Relaxed structures: F-43m CdS(110) on Pm-3m CsHgF3(110)

4 cells of CdS(110) on 3 of CsHgF3(110), with [1-10] along [1-11]; the film is strained by −4.5% and −4.5% in the plane and +5.0% along its normal. The learned potential PET-MAD placed the film on the substrate, for up to three pairs of terminations. DFT then relaxed up to 6 Å on each side of the interface, with the rest of the substrate held and the rest of the film rigid, and the same atoms of each slab alone.

The interface (44 Cd, 21 Cs, 63 F, 21 Hg and 44 S atoms), relaxed in r2SCAN+rVV10:
193
Lattice="4.5725 6.4665 0 -9.145 6.4665 0 0 0 60.48" pbc="T T F"
F -6.861 4.933 7.414
F -2.289 4.933 7.414
F 2.284 4.933 7.414
Hg -2.285 3.244 8.637
Hg 2.288 3.244 8.637
Hg -2.285 9.711 8.637
F 0.002 2.889 8.727
Cs -4.574 6.312 8.7
Cs -0.002 6.312 8.7
F -4.57 9.356 8.727
F 0.002 9.356 8.727
Cs -4.574 12.778 8.7
F -6.858 8.072 10.049
F -2.285 8.072 10.049
F 2.287 8.072 10.049
F -6.863 4.86 10.432
F -2.291 4.86 10.432
F 2.282 4.86 10.432
F 0.005 0.113 11.888
Cs -4.571 3.266 11.885
Cs 0.002 3.266 11.885
Hg -6.856 6.524 11.893
Hg -2.283 6.524 11.893
Hg 2.289 6.524 11.893
F -4.568 6.579 11.888
F 0.005 6.579 11.888
Cs -4.571 9.732 11.885
F -2.286 1.617 13.503
F -6.859 4.85 13.503
F -2.286 4.85 13.503
F 2.286 4.85 13.503
F -6.859 8.083 13.503
F -2.286 8.083 13.503
Cs 0 0 15.12
F -4.572 3.233 15.12
Hg -2.286 3.233 15.12
F 0 3.233 15.12
Hg 2.286 3.233 15.12
Cs -4.572 6.466 15.12
Cs 0 6.466 15.12
F -4.572 9.7 15.12
Hg -2.286 9.7 15.12
F -2.286 1.617 16.736
F -6.859 4.85 16.736
F -2.286 4.85 16.736
F 2.286 4.85 16.736
F -6.859 8.083 16.736
F -2.286 8.083 16.736
F 0 0 18.353
Cs -4.572 3.233 18.353
Cs 0 3.233 18.353
Hg -6.859 6.466 18.353
F -4.572 6.466 18.353
Hg -2.286 6.467 18.353
F 0 6.466 18.353
Hg 2.286 6.466 18.353
Cs -4.572 9.7 18.353
F -2.286 1.617 19.969
F -6.859 4.85 19.969
F -2.286 4.85 19.969
F 2.286 4.85 19.969
F -6.859 8.083 19.969
F -2.286 8.083 19.969
Cs 0 0 21.586
F -4.572 3.233 21.586
Hg -2.286 3.233 21.586
F 0 3.233 21.586
Hg 2.286 3.233 21.586
Cs -4.572 6.466 21.586
Cs 0 6.466 21.586
F -4.572 9.7 21.586
Hg -2.286 9.7 21.586
F -2.286 1.617 23.203
F -6.859 4.85 23.203
F -2.286 4.85 23.203
F 2.286 4.85 23.203
F -6.859 8.083 23.203
F -2.286 8.083 23.203
Cs -0.028 9.6 24.683
F -4.505 12.771 24.741
Cs -0.024 3.184 24.832
F -4.616 6.212 24.765
Hg -6.862 6.418 24.844
Hg -2.285 6.374 24.836
F -0.041 6.353 24.754
Hg 2.267 6.372 24.815
Cs -4.552 9.653 24.8
F -2.254 1.636 26.145
F 2.271 4.516 26.218
F -2.273 8.054 26.194
F -7.009 7.922 26.508
F -2.315 11.212 26.853
F -2.023 4.967 27.176
Cs 4.151 6.448 27.745
Cs -4.442 6.774 27.711
Cs 0.098 7.482 27.904
F -4.706 9.788 27.892
Hg -6.867 9.614 28.172
Hg -2.625 10.649 28.825
F 1.756 5.192 28.949
F 0.592 2.218 29.159
F -4.107 4.413 29.346
Hg -1.688 4.651 29.252
F -2.191 7.092 29.529
F 4.199 6.006 30.64
S -5.393 7.515 30.927
S 1.605 8.053 30.914
Cd 1.914 5.598 31.125
S -2.514 10.35 31.105
Cd -0.472 1.813 31.158
S -0.452 4.415 31.226
Cd -4.843 5.091 31.291
Cd -2.982 7.856 31.39
Cd -4.039 11.633 32.786
S 2.784 4.319 33.133
Cd -6.126 8.267 33.199
Cd 0.762 8.331 33.217
S 0.613 1.125 33.304
Cd -1.555 5.047 33.438
S -1.636 7.547 33.425
S -3.951 4.374 33.464
S -3.02 10.92 35.258
Cd -0.475 1.78 35.446
Cd 1.943 5.047 35.381
S 1.707 7.545 35.421
S -5.135 7.624 35.417
S -0.453 4.281 35.517
Cd -5.205 5.12 35.529
Cd -2.765 8.447 35.495
S 0.585 1.111 37.597
S -3.987 4.345 37.597
S 2.872 4.345 37.597
Cd -1.591 5.075 37.599
S -1.701 7.578 37.597
Cd -6.163 8.309 37.599
Cd 0.696 8.309 37.599
Cd -3.877 11.542 37.599
Cd -0.447 1.842 39.775
S -0.558 4.345 39.774
Cd -5.02 5.075 39.775
Cd 1.839 5.075 39.775
S -5.13 7.578 39.774
S 1.729 7.578 39.774
Cd -2.734 8.309 39.775
S -2.844 10.811 39.774
S 0.585 1.111 41.95
S -3.987 4.345 41.95
S 2.872 4.345 41.95
S -1.701 7.578 41.95
Cd -1.591 5.075 41.951
Cd -6.163 8.309 41.951
Cd 0.696 8.309 41.951
Cd -3.877 11.542 41.951
Cd -0.447 1.842 44.127
S -0.558 4.345 44.126
Cd -5.02 5.075 44.127
Cd 1.839 5.075 44.127
S -5.13 7.578 44.126
S 1.729 7.578 44.126
Cd -2.734 8.309 44.127
S -2.844 10.811 44.126
S 0.585 1.111 46.302
S -3.987 4.345 46.302
S 2.872 4.345 46.302
Cd -1.591 5.075 46.304
S -1.701 7.578 46.302
Cd -6.163 8.309 46.304
Cd 0.696 8.309 46.304
Cd -3.877 11.542 46.304
Cd -0.487 1.873 48.423
Cd -5.06 5.107 48.423
Cd 1.799 5.107 48.423
Cd -2.774 8.34 48.423
S -0.598 4.377 48.514
S -5.17 7.61 48.514
S 1.689 7.61 48.514
S -2.884 10.843 48.514
S 0.588 1.113 50.562
S -3.985 4.346 50.562
S 2.874 4.346 50.562
S -1.699 7.579 50.562
Cd -1.59 5.077 50.77
Cd -6.162 8.31 50.77
Cd 0.696 8.31 50.77
Cd -3.876 11.544 50.77
Cd -0.809 2.104 52.321
Cd -5.381 5.337 52.321
Cd 1.478 5.337 52.321
Cd -3.095 8.571 52.321
S -0.685 4.442 53.012
S -5.258 7.675 53.012
S 1.601 7.675 53.012
S -2.971 10.909 53.012

The strained slab of F-43m CdS(110) alone (44 Cd and 44 S atoms), relaxed in r2SCAN+rVV10:
88
Lattice="4.5725 6.4665 0 -9.145 6.4665 0 0 0 35.84" pbc="T T F"
S -0.704 4.447 6.86
S -5.277 7.679 6.859
S 1.582 7.68 6.86
S -2.991 10.913 6.859
Cd -0.825 2.107 7.542
Cd -5.397 5.339 7.541
Cd 1.461 5.34 7.541
Cd -3.111 8.573 7.542
Cd -1.61 5.081 9.102
Cd -6.182 8.313 9.101
Cd 0.676 8.314 9.101
Cd -3.896 11.546 9.101
S 0.566 1.117 9.306
S 2.852 4.35 9.306
S -4.007 4.351 9.306
S -1.721 7.584 9.306
Cd -0.514 1.873 11.445
S -0.625 4.378 11.357
Cd -5.087 5.107 11.444
Cd 1.772 5.106 11.445
S -5.198 7.611 11.358
S 1.661 7.611 11.357
Cd -2.8 8.34 11.444
S -2.911 10.845 11.357
S 0.557 1.114 13.566
S -4.016 4.348 13.566
S 2.843 4.348 13.566
Cd -1.619 5.078 13.568
S -1.729 7.581 13.566
Cd -6.191 8.312 13.568
Cd 0.667 8.312 13.568
Cd -3.905 11.545 13.568
Cd -0.476 1.845 15.744
S -0.586 4.348 15.742
Cd -5.048 5.078 15.744
Cd 1.81 5.078 15.744
S -5.159 7.581 15.742
S 1.7 7.581 15.742
Cd -2.762 8.312 15.744
S -2.873 10.814 15.742
S 0.557 1.114 17.919
S -4.016 4.348 17.919
S 2.843 4.348 17.919
Cd -1.619 5.078 17.92
S -1.729 7.581 17.919
Cd -6.191 8.312 17.92
Cd 0.667 8.312 17.92
Cd -3.905 11.545 17.92
Cd -0.476 1.845 20.096
S -0.586 4.348 20.095
Cd -5.048 5.078 20.096
Cd 1.81 5.078 20.096
S -5.159 7.581 20.095
S 1.7 7.581 20.095
Cd -2.762 8.312 20.096
S -2.873 10.814 20.095
S 0.557 1.114 22.271
S -4.016 4.348 22.271
S 2.843 4.348 22.271
Cd -1.619 5.078 22.273
S -1.729 7.581 22.271
Cd -6.191 8.312 22.273
Cd 0.667 8.312 22.273
Cd -3.905 11.545 22.273
Cd -0.516 1.876 24.392
Cd -5.088 5.11 24.392
Cd 1.771 5.11 24.392
Cd -2.802 8.343 24.392
S -0.626 4.38 24.483
S -5.199 7.613 24.483
S 1.66 7.613 24.483
S -2.912 10.846 24.483
S 0.559 1.115 26.531
S -4.013 4.349 26.531
S 2.846 4.349 26.531
S -1.727 7.582 26.531
Cd -1.618 5.08 26.739
Cd -6.191 8.313 26.739
Cd 0.668 8.313 26.739
Cd -3.905 11.546 26.739
Cd -0.837 2.107 28.29
Cd -5.41 5.34 28.29
Cd 1.449 5.34 28.29
Cd -3.123 8.573 28.29
S -0.714 4.445 28.981
S -5.286 7.678 28.981
S 1.573 7.678 28.981
S -3 10.912 28.981
